Relaxed structures: P4/mbm Nb3B2(110) on Pnma YScO3(100)

3 cells of Nb3B2(110) on 2 of YScO3(100), with [001] along [01-1]; the film is strained by +2.3% and −3.4% in the plane and +0.7% along its normal. The learned potential PET-MAD placed the film on the substrate, for up to three pairs of terminations. DFT then relaxed up to 6 Å on each side of the interface, with the rest of the substrate held and the rest of the film rigid, and the same atoms of each slab alone.

The interface (36 B, 54 Nb, 84 O, 28 Sc and 28 Y atoms), relaxed in r2SCAN+rVV10:
230
Lattice="5.4169 7.8883 0 -5.4169 7.8883 0 0 0 46.08" pbc="T T F"
O -1.985 3.808 6.794
O -1.985 8.026 6.796
O 3.432 8.026 6.796
O -1.985 11.697 6.794
O 0.574 1.974 7.242
O 0.574 9.863 7.242
Y -2.621 5.918 7.468
Y 2.795 5.918 7.468
Sc -0.17 3.831 7.651
Sc -0.169 8.004 7.652
Sc 5.248 8.004 7.652
Sc -0.17 11.719 7.651
O -0.506 5.918 7.805
Y -2.763 9.864 7.806
Y 2.654 9.864 7.806
O -0.506 13.807 7.805
O 1.573 4.487 8.751
O -3.843 7.346 8.751
O 1.574 7.346 8.751
O 1.573 12.375 8.751
O -1.018 3.435 9.398
O -1.016 8.395 9.4
O 4.4 8.395 9.4
O -1.018 11.324 9.398
Y 0.148 5.917 10.066
O -3.428 9.861 10.073
O 1.989 9.861 10.073
Y 0.148 13.806 10.066
Sc 2.672 3.925 10.436
Sc -2.744 7.908 10.435
Sc 2.673 7.908 10.435
Sc 2.672 11.813 10.436
O -2.031 5.917 10.683
O 3.386 5.917 10.683
Y -0.114 1.973 10.826
Y -0.114 9.861 10.826
O 1.044 4.484 11.581
O -4.371 7.349 11.581
O 1.046 7.348 11.581
O 1.044 12.373 11.581
O -1.683 3.413 12.192
O -1.683 8.42 12.192
O 3.734 8.42 12.192
O -1.683 11.301 12.192
Y -2.811 5.916 12.93
Y 2.606 5.916 12.93
O 0.702 1.972 12.968
O 0.702 9.86 12.968
Sc 0 0 13.294
Sc 0 3.944 13.294
Sc 0 7.888 13.294
Sc 0 11.832 13.294
O -0.702 5.916 13.62
O -0.702 13.805 13.62
Y -2.606 9.86 13.658
Y 2.811 9.86 13.658
O 1.683 4.476 14.395
O -3.734 7.357 14.395
O 1.683 7.357 14.395
O 1.683 12.364 14.395
O -1.025 3.413 15.05
O -1.025 8.42 15.05
O 4.392 8.42 15.05
O -1.025 11.301 15.05
Y 0.103 5.916 15.787
O -3.41 9.86 15.825
O 2.006 9.86 15.825
Y 0.102 13.805 15.787
Sc -2.708 3.944 16.151
Sc 2.708 3.944 16.151
Sc -2.708 7.888 16.151
Sc 2.708 7.888 16.151
Y -0.103 1.972 16.515
O -2.006 5.916 16.477
O 3.41 5.916 16.477
Y -0.102 9.86 16.515
O 1.025 4.476 17.253
O -4.392 7.357 17.253
O 1.025 7.357 17.253
O 1.025 12.364 17.253
O -1.683 3.413 17.907
O -1.683 8.42 17.907
O 3.734 8.42 17.907
O -1.683 11.301 17.907
Y -2.811 5.916 18.645
Y 2.606 5.916 18.645
O 0.702 1.972 18.683
O 0.702 9.86 18.683
Sc 0 0 19.009
Sc 0 3.944 19.009
Sc 0 7.888 19.009
Sc 0 11.832 19.009
O -0.702 5.916 19.335
O -0.702 13.805 19.335
Y -2.606 9.86 19.372
Y 2.811 9.86 19.372
O 1.683 4.476 20.11
O -3.734 7.357 20.11
O 1.683 7.357 20.11
O 1.683 12.364 20.11
O -1.077 8.432 20.687
O -1.058 11.281 20.687
O -1.023 3.433 20.769
O 4.431 8.396 20.787
Y 0.153 5.862 21.515
Y 0.109 13.873 21.491
O -3.409 9.845 21.65
O 2.076 9.868 21.562
Sc 2.725 3.977 21.85
Sc -2.692 7.85 21.831
Sc -2.701 3.959 21.856
Sc 2.743 7.872 21.879
Y -0.108 9.827 22.138
O -1.953 5.907 22.163
Y -0.13 2.037 22.292
O 3.438 5.915 22.264
O 1.051 4.415 22.995
O -4.328 7.348 23.032
O 1.056 7.328 22.965
O 1.086 12.496 22.966
O -1.526 11.219 23.394
O -1.572 8.338 23.49
O 3.799 8.396 23.605
O -1.679 3.597 23.727
O 0.684 9.95 24.219
Y -2.567 5.782 24.326
Y 2.425 5.983 24.425
O 0.461 1.921 24.459
Y -2.797 9.846 24.593
Sc -0.065 11.959 24.555
Sc 0.008 7.976 24.734
Sc 0.035 15.659 24.75
Y 2.694 9.829 24.93
Sc 0.093 3.864 25.113
O -0.445 5.911 25.211
O -0.875 13.84 25.214
O 2.115 4.031 25.49
O -3.414 7.682 25.72
O 1.802 7.801 25.682
O 1.665 12.148 25.801
Nb -3.562 6.018 27.257
Nb -1.78 8.651 27.261
Nb 0.19 11.15 27.284
Nb -0.804 5.999 27.434
Nb -0.826 13.865 27.43
Nb -2.625 11.307 27.456
Nb 0.996 8.594 27.581
Nb -4.452 8.656 27.605
Nb 2.846 11.313 27.649
Nb 0.066 3.39 28.385
Nb 1.904 6.008 28.393
Nb 3.734 8.636 28.363
B -2.616 7.285 28.982
B -0.828 9.934 28.991
B 0.972 12.582 28.986
B -0.035 1.492 29.835
B -1.597 2.618 29.846
B 1.767 4.127 29.815
B 0.21 5.266 29.826
B 3.586 6.748 29.824
B 2.036 7.883 29.828
Nb -1.21 12.194 29.846
Nb -2.229 5.061 29.868
Nb -0.423 7.686 29.859
Nb -3.02 9.571 29.857
Nb 1.385 10.313 29.877
Nb 0.591 14.83 29.856
B -2.631 7.318 30.797
B -0.82 9.942 30.801
B 0.987 12.575 30.798
Nb 0.087 3.375 31.428
Nb 1.895 6.002 31.421
Nb 3.705 8.627 31.425
Nb -0.81 5.998 32.049
Nb -2.627 11.263 32.047
Nb -0.818 13.89 32.047
Nb -4.43 8.634 32.053
Nb 0.998 8.623 32.053
Nb 2.8 11.255 32.057
Nb -3.525 6 32.675
Nb -1.719 8.629 32.675
Nb 0.086 11.259 32.675
B -0.815 2.055 33.325
B 0.99 4.685 33.325
B 2.796 7.314 33.325
Nb 1.381 2.436 34.253
Nb -1.208 4.303 34.253
Nb 3.187 5.065 34.253
B -1.862 6.777 34.253
Nb 0.597 6.933 34.253
Nb 4.992 7.695 34.253
B -3.381 7.855 34.254
B -0.057 9.407 34.253
Nb 2.403 9.562 34.253
B -1.575 10.484 34.254
B 1.749 12.036 34.253
B 0.23 13.114 34.254
B -0.815 2.056 35.167
B 0.99 4.686 35.167
B 2.796 7.315 35.167
Nb -3.525 6.001 35.825
Nb -1.719 8.631 35.825
Nb 0.086 11.26 35.825
Nb -0.828 6.016 36.467
Nb -4.414 8.617 36.47
Nb 0.978 8.646 36.467
Nb -2.609 11.247 36.47
Nb 2.784 11.275 36.467
Nb -0.803 13.876 36.47
Nb 0.086 3.371 37.087
Nb 1.892 6.001 37.087
Nb 3.697 8.63 37.087
B -2.621 7.315 37.617
B -0.815 9.945 37.617
B 0.99 12.574 37.617
B -0.082 1.541 38.492
B -1.547 2.571 38.491
B 1.724 4.171 38.492
B 0.258 5.201 38.491
B 3.53 6.8 38.492
B 2.064 7.83 38.491
Nb -2.268 5.113 38.693
Nb -0.462 7.742 38.693
Nb -2.971 9.517 38.697
Nb 1.343 10.372 38.693
Nb -1.166 12.146 38.697
Nb 0.64 14.775 38.697
B -2.619 7.316 39.322
B -0.813 9.946 39.322
B 0.992 12.575 39.322

The strained slab of P4/mbm Nb3B2(110) alone (36 B and 54 Nb atoms), relaxed in r2SCAN+rVV10:
90
Lattice="5.4169 7.8883 0 -5.4169 7.8883 0 0 0 25.6" pbc="T T F"
Nb -3.494 5.992 6.73
Nb -1.688 8.621 6.73
Nb 0.118 11.25 6.73
Nb -0.827 6.035 7.121
Nb -4.354 8.576 7.12
Nb 0.978 8.665 7.121
Nb -2.549 11.206 7.12
Nb 2.784 11.294 7.121
Nb -0.743 13.835 7.12
Nb 0.118 3.362 7.902
Nb 1.923 5.991 7.902
Nb 3.729 8.62 7.902
B -2.591 7.306 8.473
B -0.785 9.935 8.473
B 1.021 12.565 8.473
B -0.009 1.479 9.354
B -1.561 2.615 9.354
B 1.796 4.108 9.354
Nb -2.199 5.051 9.384
B 0.245 5.245 9.354
B 3.602 6.737 9.354
Nb -0.394 7.681 9.384
B 2.05 7.874 9.354
Nb -2.982 9.561 9.384
Nb 1.412 10.31 9.384
Nb -1.176 12.19 9.384
Nb 0.629 14.82 9.384
B -2.591 7.306 10.327
B -0.785 9.935 10.327
B 1.021 12.565 10.327
Nb 0.118 3.362 10.952
Nb 1.923 5.991 10.952
Nb 3.729 8.62 10.952
Nb -0.78 5.986 11.579
Nb -4.402 8.625 11.58
Nb 1.026 8.616 11.579
Nb 2.831 11.245 11.579
Nb -2.596 11.255 11.58
Nb -0.79 13.884 11.58
Nb -3.494 5.991 12.203
Nb -1.688 8.621 12.203
Nb 0.118 11.25 12.203
B -0.784 2.047 12.853
B 1.022 4.676 12.853
B 2.827 7.306 12.853
Nb 1.412 2.427 13.781
Nb -1.177 4.295 13.781
Nb 3.218 5.057 13.781
B -1.831 6.769 13.781
Nb 0.628 6.924 13.781
Nb 5.023 7.686 13.781
B -3.35 7.846 13.782
B -0.026 9.398 13.781
Nb 2.434 9.554 13.781
B -1.544 10.476 13.782
B 1.78 12.028 13.781
B 0.261 13.105 13.782
B -0.784 2.048 14.695
B 1.021 4.677 14.695
B 2.827 7.307 14.695
Nb -3.494 5.993 15.353
Nb -1.688 8.622 15.353
Nb 0.118 11.252 15.353
Nb -0.796 6.008 15.995
Nb -4.383 8.609 15.998
Nb 1.009 8.637 15.995
Nb -2.577 11.238 15.998
Nb 2.815 11.267 15.995
Nb -0.772 13.867 15.998
Nb 0.117 3.362 16.615
Nb 1.923 5.992 16.615
Nb 3.729 8.621 16.615
B -2.59 7.307 17.145
B -0.784 9.936 17.145
B 1.022 12.566 17.145
B -0.051 1.533 18.02
B -1.516 2.563 18.019
B 1.755 4.162 18.02
B 0.29 5.192 18.019
B 3.561 6.792 18.02
B 2.095 7.822 18.019
Nb -2.237 5.104 18.221
Nb -0.431 7.734 18.221
Nb -2.94 9.508 18.224
Nb 1.375 10.363 18.221
Nb -1.135 12.137 18.224
Nb 0.671 14.767 18.224
B -2.588 7.308 18.85
B -0.782 9.937 18.85
B 1.023 12.567 18.85

The interface (36 B, 54 Nb, 84 O, 28 Sc and 28 Y atoms), relaxed in r2SCAN+rVV10:
230
Lattice="5.4169 7.8883 0 -5.4169 7.8883 0 0 0 46.08" pbc="T T F"
O -1.985 3.808 6.949
O -1.985 11.697 6.949
O -1.985 8.026 6.95
O 3.432 8.026 6.95
O 0.574 1.974 7.397
O 0.574 9.863 7.397
Y -2.621 5.918 7.623
Y 2.795 5.918 7.623
Sc -0.17 3.831 7.806
Sc -0.169 8.004 7.807
Sc 5.248 8.004 7.807
Sc -0.17 11.719 7.806
O -0.506 5.918 7.96
Y -2.763 9.864 7.961
Y 2.654 9.864 7.961
O -0.506 13.807 7.96
O 1.573 4.487 8.906
O -3.843 7.346 8.905
O 1.574 7.346 8.905
O 1.573 12.375 8.906
O -1.018 3.435 9.553
O -1.016 8.395 9.554
O 4.4 8.395 9.554
O -1.018 11.324 9.553
Y 0.148 5.917 10.221
O -3.428 9.861 10.228
O 1.989 9.861 10.228
Y 0.148 13.806 10.221
Sc 2.672 3.925 10.591
Sc -2.744 7.908 10.59
Sc 2.673 7.908 10.59
Sc 2.672 11.813 10.591
O -2.031 5.917 10.838
O 3.386 5.917 10.838
Y -0.114 1.973 10.981
Y -0.114 9.861 10.981
O 1.044 4.484 11.736
O -4.371 7.349 11.736
O 1.046 7.348 11.736
O 1.044 12.373 11.736
O -1.683 3.413 12.347
O -1.683 8.42 12.347
O 3.734 8.42 12.347
O -1.683 11.301 12.347
O 0.702 1.972 13.123
Y -2.811 5.916 13.085
Y 2.606 5.916 13.085
O 0.702 9.86 13.123
Sc 0 0 13.449
Sc 0 3.944 13.449
Sc 0 7.888 13.449
Sc 0 11.832 13.449
O -0.702 5.916 13.775
Y -2.606 9.86 13.813
Y 2.811 9.86 13.813
O -0.702 13.805 13.775
O 1.683 4.476 14.55
O -3.734 7.357 14.55
O 1.683 7.357 14.55
O 1.683 12.364 14.55
O -1.025 3.413 15.204
O -1.025 8.42 15.204
O 4.392 8.42 15.204
O -1.025 11.301 15.204
Y 0.103 5.916 15.942
Y 0.102 13.805 15.942
O -3.41 9.86 15.98
O 2.006 9.86 15.98
Sc -2.708 3.944 16.306
Sc 2.708 3.944 16.306
Sc -2.708 7.888 16.306
Sc 2.708 7.888 16.306
O -2.006 5.916 16.632
O 3.41 5.916 16.632
Y -0.103 1.972 16.67
Y -0.102 9.86 16.67
O 1.025 4.476 17.408
O -4.392 7.357 17.408
O 1.025 7.357 17.408
O 1.025 12.364 17.408
O -1.683 3.413 18.062
O -1.683 8.42 18.062
O 3.734 8.42 18.062
O -1.683 11.301 18.062
O 0.702 1.972 18.838
Y -2.811 5.916 18.8
Y 2.606 5.916 18.8
O 0.702 9.86 18.838
Sc 0 0 19.164
Sc 0 3.944 19.164
Sc 0 7.888 19.164
Sc 0 11.832 19.164
O -0.702 5.916 19.489
Y -2.606 9.86 19.527
Y 2.811 9.86 19.527
O -0.702 13.805 19.489
O 1.683 4.476 20.265
O -3.734 7.357 20.265
O 1.683 7.357 20.265
O 1.683 12.364 20.265
O -1.024 3.426 20.907
O -1.074 8.471 20.857
O 4.393 8.454 20.902
O -1.042 11.285 20.878
Y 0.115 13.813 21.65
Y 0.139 5.866 21.653
O 2.023 9.872 21.729
O -3.395 9.865 21.864
Sc -2.681 7.865 21.982
Sc 2.721 7.898 22.008
Sc 2.714 11.816 22.001
Sc -2.674 11.861 21.996
O -1.982 5.902 22.268
O 3.409 5.936 22.328
Y -0.111 9.83 22.396
Y -0.161 2.06 22.466
O 0.957 7.398 23.014
O 1.061 12.387 23.093
O 1.052 4.428 23.198
O -4.338 7.342 23.161
O -1.514 11.316 23.631
O -1.61 8.344 23.694
O 3.838 8.488 23.678
O -1.564 3.503 23.797
Y -2.659 5.785 24.394
Y 2.581 5.909 24.5
O 0.491 1.931 24.742
Y -2.758 9.903 24.745
O 0.527 9.866 24.675
Sc -0.04 15.672 24.79
Sc 0.084 7.826 24.894
Sc 0.065 11.916 24.899
Sc 0.06 3.986 25.159
Y 2.666 9.798 25.239
O -0.773 13.864 25.155
O -0.683 5.955 25.325
O 1.937 7.685 25.471
O 2.016 11.998 25.586
O 2.057 4.086 25.657
O -3.535 7.361 25.856
B -4.059 6.622 26.957
B -2.176 9.324 27.13
B -0.474 11.865 27.188
Nb -1.758 6.944 27.6
Nb -2.682 11.507 27.578
Nb 1.724 12.256 27.639
Nb -4.482 8.88 27.737
Nb -0.809 14.088 27.654
B 3.93 8.718 27.816
Nb -0.046 9.7 27.758
B 0.255 3.43 27.868
B -1.177 4.498 27.913
B 2.147 6.151 27.95
B 0.637 7.177 27.947
B 2.383 9.776 27.911
B -4.035 6.642 28.705
B -2.23 9.244 28.802
B -0.443 11.878 28.853
Nb -1.357 2.679 29.288
Nb 0.47 5.319 29.284
Nb 2.285 7.952 29.33
Nb -2.245 5.327 29.937
Nb 4.993 7.942 29.946
Nb 1.369 2.685 29.953
Nb 3.189 5.304 29.955
Nb -0.448 7.957 29.961
Nb 1.361 10.574 29.991
Nb -3.145 7.945 30.567
Nb -1.341 10.583 30.602
Nb 0.481 13.222 30.56
B -0.439 4.005 31.228
B 1.37 6.634 31.233
B 3.183 9.261 31.24
Nb 1.765 4.378 32.142
Nb -0.823 6.26 32.145
Nb 3.574 7.014 32.146
Nb 2.787 11.526 32.145
Nb -0.039 1.754 32.151
B -3.27 6.084 32.157
B -4.812 7.193 32.158
B -1.474 8.706 32.161
Nb 0.976 8.89 32.161
B -3.013 9.812 32.16
B 0.334 11.356 32.161
B -1.2 12.457 32.159
B -0.432 4.005 33.08
B 1.373 6.635 33.08
B 3.179 9.264 33.08
Nb -3.142 7.95 33.73
Nb -1.336 10.58 33.73
Nb 0.47 13.209 33.73
Nb 1.37 2.694 34.346
Nb -2.236 5.32 34.345
Nb 3.176 5.324 34.346
Nb -0.43 7.949 34.345
Nb 4.981 7.953 34.346
Nb 1.375 10.579 34.345
Nb -1.336 2.691 34.972
Nb 0.47 5.321 34.972
Nb 2.275 7.95 34.972
B -4.044 6.634 35.6
B -2.239 9.264 35.6
B -0.433 11.893 35.6
Nb -1.846 7.016 36.52
Nb -4.436 8.883 36.52
Nb -0.04 9.646 36.52
Nb -2.63 11.513 36.52
Nb 1.765 12.275 36.52
Nb -0.825 14.142 36.52
B 0.341 3.448 36.564
B -1.208 4.564 36.566
B 2.147 6.077 36.564
B 0.597 7.193 36.566
B 3.953 8.707 36.564
B 2.403 9.822 36.566
B -4.044 6.635 37.442
B -2.239 9.264 37.442
B -0.433 11.893 37.442
Nb -1.334 2.691 38.014
Nb 0.471 5.321 38.014
Nb 2.277 7.95 38.014
Nb 1.404 2.651 38.826
Nb 3.209 5.281 38.826
Nb -2.264 5.355 38.825
Nb 5.015 7.91 38.826
Nb -0.459 7.985 38.825
Nb 1.347 10.614 38.825
Nb -3.14 7.95 39.184
Nb -1.335 10.579 39.184
Nb 0.471 13.209 39.184

The strained slab of P4/mbm Nb3B2(110) alone (36 B and 54 Nb atoms), relaxed in r2SCAN+rVV10:
90
Lattice="5.4169 7.8883 0 -5.4169 7.8883 0 0 0 25.6" pbc="T T F"
B -4.021 6.642 6.722
B -2.215 9.271 6.722
B -0.41 11.901 6.722
Nb -1.856 7.068 7.388
Nb -4.38 8.845 7.388
Nb -0.051 9.697 7.387
Nb -2.575 11.475 7.388
Nb 1.755 12.327 7.388
Nb -0.769 14.104 7.388
B 0.345 3.481 7.578
B -1.165 4.544 7.578
B 2.151 6.11 7.578
B 0.641 7.174 7.578
B 3.957 8.739 7.578
B 2.446 9.803 7.578
B -4.021 6.642 8.463
B -2.215 9.271 8.463
B -0.41 11.901 8.463
Nb -1.313 2.698 8.943
Nb 0.493 5.327 8.943
Nb 2.299 7.957 8.943
Nb 1.406 2.691 9.617
Nb -2.226 5.334 9.617
Nb 3.212 5.321 9.617
Nb 5.017 7.95 9.617
Nb -0.42 7.963 9.617
Nb 1.385 10.593 9.617
Nb -3.118 7.957 10.248
Nb -1.313 10.586 10.248
Nb 0.493 13.216 10.248
B -0.41 4.012 10.895
B 1.396 6.642 10.895
B 3.202 9.271 10.895
Nb -0.019 1.76 11.809
Nb 1.787 4.389 11.809
B -3.251 6.088 11.821
Nb -0.801 6.265 11.809
Nb 3.592 7.018 11.809
B -4.792 7.196 11.822
B -1.445 8.717 11.821
Nb 1.005 8.895 11.809
B -2.986 9.826 11.822
B 0.361 11.346 11.821
Nb 2.811 11.524 11.809
B -1.181 12.455 11.822
B -0.409 4.012 12.741
B 1.396 6.641 12.741
B 3.202 9.271 12.741
Nb -3.119 7.957 13.391
Nb -1.313 10.586 13.391
Nb 0.492 13.215 13.391
Nb 1.393 2.7 14.007
Nb -2.213 5.326 14.006
Nb 3.199 5.33 14.007
Nb -0.408 7.955 14.006
Nb 5.004 7.959 14.007
Nb 1.398 10.585 14.006
Nb -1.313 2.697 14.634
Nb 0.492 5.327 14.634
Nb 2.298 7.956 14.634
B -4.021 6.64 15.261
B -2.216 9.27 15.261
B -0.41 11.899 15.261
B 0.364 3.454 16.226
B -1.186 4.57 16.228
B 2.17 6.084 16.226
Nb -1.823 7.022 16.182
B 0.62 7.199 16.228
B 3.975 8.713 16.226
Nb -4.413 8.889 16.182
Nb -0.018 9.652 16.182
B 2.426 9.828 16.228
Nb -2.607 11.519 16.182
Nb 1.788 12.281 16.182
Nb -0.802 14.148 16.182
B -4.022 6.641 17.103
B -2.216 9.27 17.103
B -0.41 11.899 17.103
Nb -1.312 2.697 17.675
Nb 0.494 5.327 17.675
Nb 2.3 7.956 17.675
Nb 1.427 2.657 18.487
Nb 3.232 5.287 18.487
Nb -2.241 5.361 18.487
Nb 5.038 7.916 18.487
Nb -0.436 7.991 18.487
Nb 1.37 10.62 18.487
Nb -3.118 7.956 18.846
Nb -1.312 10.585 18.846
Nb 0.494 13.215 18.846

The interface (36 B, 54 Nb, 84 O, 28 Sc and 28 Y atoms), relaxed in r2SCAN+rVV10:
230
Lattice="5.4169 7.8883 0 -5.4169 7.8883 0 0 0 48" pbc="T T F"
O -1.985 3.808 7.434
O -1.985 8.026 7.435
O 3.432 8.026 7.435
O -1.985 11.697 7.434
O 0.574 1.974 7.882
O 0.574 9.863 7.882
Y -2.621 5.918 8.108
Y 2.795 5.918 8.108
Sc -0.17 3.831 8.291
Sc -0.169 8.004 8.292
Sc 5.248 8.004 8.292
Sc -0.17 11.719 8.291
O -0.506 5.918 8.445
Y -2.763 9.864 8.446
Y 2.654 9.864 8.446
O -0.506 13.807 8.445
O 1.573 4.487 9.39
O -3.843 7.346 9.39
O 1.574 7.346 9.39
O 1.573 12.375 9.39
O -1.018 3.435 10.037
O -1.016 8.395 10.039
O 4.4 8.395 10.039
O -1.018 11.324 10.037
Y 0.148 5.917 10.706
O -3.428 9.861 10.713
O 1.989 9.861 10.713
Y 0.148 13.806 10.706
Sc 2.672 3.925 11.076
Sc -2.744 7.908 11.075
Sc 2.673 7.908 11.075
Sc 2.672 11.813 11.076
O -2.031 5.917 11.322
O 3.386 5.917 11.322
Y -0.114 1.973 11.466
Y -0.114 9.861 11.466
O 1.044 4.484 12.221
O -4.371 7.349 12.221
O 1.046 7.348 12.221
O 1.044 12.373 12.221
O -1.683 3.413 12.832
O -1.683 8.42 12.832
O 3.734 8.42 12.832
O -1.683 11.301 12.832
O 0.702 1.972 13.608
Y -2.811 5.916 13.57
Y 2.606 5.916 13.57
O 0.702 9.86 13.608
Sc 0 0 13.934
Sc 0 3.944 13.934
Sc 0 7.888 13.934
Sc 0 11.832 13.934
O -0.702 5.916 14.26
Y -2.606 9.86 14.297
Y 2.811 9.86 14.297
O -0.702 13.805 14.26
O 1.683 4.476 15.035
O -3.734 7.357 15.035
O 1.683 7.357 15.035
O 1.683 12.364 15.035
O -1.025 3.413 15.689
O -1.025 8.42 15.689
O 4.392 8.42 15.689
O -1.025 11.301 15.689
Y 0.103 5.916 16.427
Y 0.102 13.805 16.427
O -3.41 9.86 16.465
O 2.006 9.86 16.465
Sc -2.708 3.944 16.791
Sc 2.708 3.944 16.791
Sc -2.708 7.888 16.791
Sc 2.708 7.888 16.791
O -2.006 5.916 17.117
O 3.41 5.916 17.117
Y -0.103 1.972 17.155
Y -0.102 9.86 17.155
O 1.025 4.476 17.893
O -4.392 7.357 17.893
O 1.025 7.357 17.893
O 1.025 12.364 17.893
O -1.683 3.413 18.547
O -1.683 8.42 18.547
O 3.734 8.42 18.547
O -1.683 11.301 18.547
O 0.702 1.972 19.323
Y -2.811 5.916 19.285
Y 2.606 5.916 19.285
O 0.702 9.86 19.323
Sc 0 0 19.648
Sc 0 3.944 19.648
Sc 0 7.888 19.648
Sc 0 11.832 19.648
O -0.702 5.916 19.974
Y -2.606 9.86 20.012
Y 2.811 9.86 20.012
O -0.702 13.805 19.974
O 1.683 4.476 20.75
O -3.734 7.357 20.75
O 1.683 7.357 20.75
O 1.683 12.364 20.75
O -1.052 11.24 21.344
O -1.051 3.435 21.428
O -1.028 8.424 21.368
O 4.416 8.454 21.39
Y 0.107 5.895 22.138
Y 0.113 13.834 22.13
O 2.027 9.886 22.181
O -3.401 9.827 22.32
Sc -2.675 11.819 22.442
Sc -2.641 7.838 22.465
Sc 2.723 7.931 22.473
Sc 2.678 11.841 22.561
O 3.372 5.916 22.722
O -1.995 5.897 22.829
Y -0.139 2.048 22.914
Y -0.082 9.806 22.917
O 0.897 4.316 23.521
O -4.29 7.369 23.599
O 1.036 7.388 23.585
O 1.032 12.445 23.632
O 3.81 8.516 24.142
O -1.529 11.234 24.075
O -1.508 8.354 24.209
O -1.838 3.577 24.521
Y 2.453 5.931 24.8
Y -2.701 5.941 25.045
O 0.809 9.912 25.105
Y -2.828 9.819 25.21
Sc -0.025 15.587 25.222
O 0.339 1.941 25.323
Sc -0.022 11.932 25.335
O -0.914 13.838 25.448
Sc -0.07 4.057 25.495
Sc 0.148 7.923 25.521
O -0.584 5.989 25.626
O 1.906 4.108 25.862
Y 2.864 9.686 25.886
O 2.105 7.568 26.208
O -3.498 7.736 26.353
O 1.343 12.787 26.673
Nb 0.541 1.307 27.575
Nb 3.792 6.778 27.602
Nb 2.603 3.953 27.686
Nb -3.995 6.576 28.178
Nb -2.107 9.264 28.321
Nb -0.175 11.899 28.353
B -1.203 2.63 28.816
B 0.649 5.26 29.02
B 2.416 7.892 29.07
Nb 0.995 3.029 29.71
Nb -1.556 4.872 29.669
B -2.302 7.366 29.706
Nb 0.242 7.486 29.685
Nb 4.596 8.28 29.746
B -3.811 8.468 29.729
Nb 2.028 10.12 29.727
B -0.172 13.771 29.733
Nb 2.806 5.656 29.826
B -0.453 10.023 29.779
B -1.935 11.106 29.792
B 1.378 12.674 29.825
B -1.223 2.671 30.652
B 0.576 5.293 30.764
B 2.37 7.941 30.786
Nb -3.934 6.62 31.32
Nb -2.13 9.233 31.323
Nb -0.299 11.876 31.348
Nb 0.58 1.356 31.946
Nb -1.231 6.611 31.901
Nb 0.575 9.245 31.924
Nb 2.411 11.873 31.917
Nb 2.393 3.971 31.967
Nb 4.206 6.613 31.976
Nb -0.328 3.986 32.567
Nb 1.472 6.62 32.593
Nb 3.286 9.259 32.583
B -3.024 7.926 33.22
B -1.217 10.551 33.222
B 0.599 13.188 33.226
B -0.466 2.138 34.144
B -1.984 3.215 34.145
B 1.34 4.767 34.144
Nb -2.639 5.685 34.145
B -0.179 5.845 34.145
B 3.146 7.397 34.144
Nb -0.833 8.314 34.145
B 1.627 8.474 34.145
Nb -3.423 10.182 34.144
Nb 0.972 10.944 34.145
Nb -1.617 12.811 34.144
Nb 0.189 15.441 34.144
B -3.03 7.934 35.072
B -1.224 10.563 35.072
B 0.581 13.193 35.072
Nb -0.334 3.995 35.698
Nb 1.472 6.624 35.698
Nb 3.278 9.254 35.698
Nb 0.582 1.36 36.307
Nb 2.387 3.989 36.307
Nb 4.193 6.618 36.307
Nb -1.219 6.613 36.391
Nb 0.586 9.243 36.391
Nb 2.392 11.872 36.391
Nb -3.942 6.63 36.95
Nb -2.136 9.259 36.95
Nb -0.33 11.889 36.95
B -1.245 2.681 37.537
B 0.56 5.31 37.537
B 2.366 7.94 37.537
Nb 0.984 3.04 38.468
Nb 2.79 5.67 38.468
B -2.28 7.41 38.525
Nb 4.595 8.299 38.468
B -3.806 8.502 38.52
B -0.475 10.039 38.525
B -2.001 11.131 38.52
B 1.331 12.669 38.525
B -0.195 13.761 38.52
Nb -1.535 4.843 38.62
Nb 0.271 7.472 38.62
Nb 2.077 10.101 38.62
B -1.167 2.619 39.272
B 0.638 5.249 39.272
B 2.444 7.878 39.272
Nb -3.983 6.673 39.959
Nb -2.178 9.302 39.959
Nb -0.372 11.932 39.959
Nb 0.574 1.359 40.602
Nb 2.38 3.988 40.602
Nb 4.186 6.617 40.602
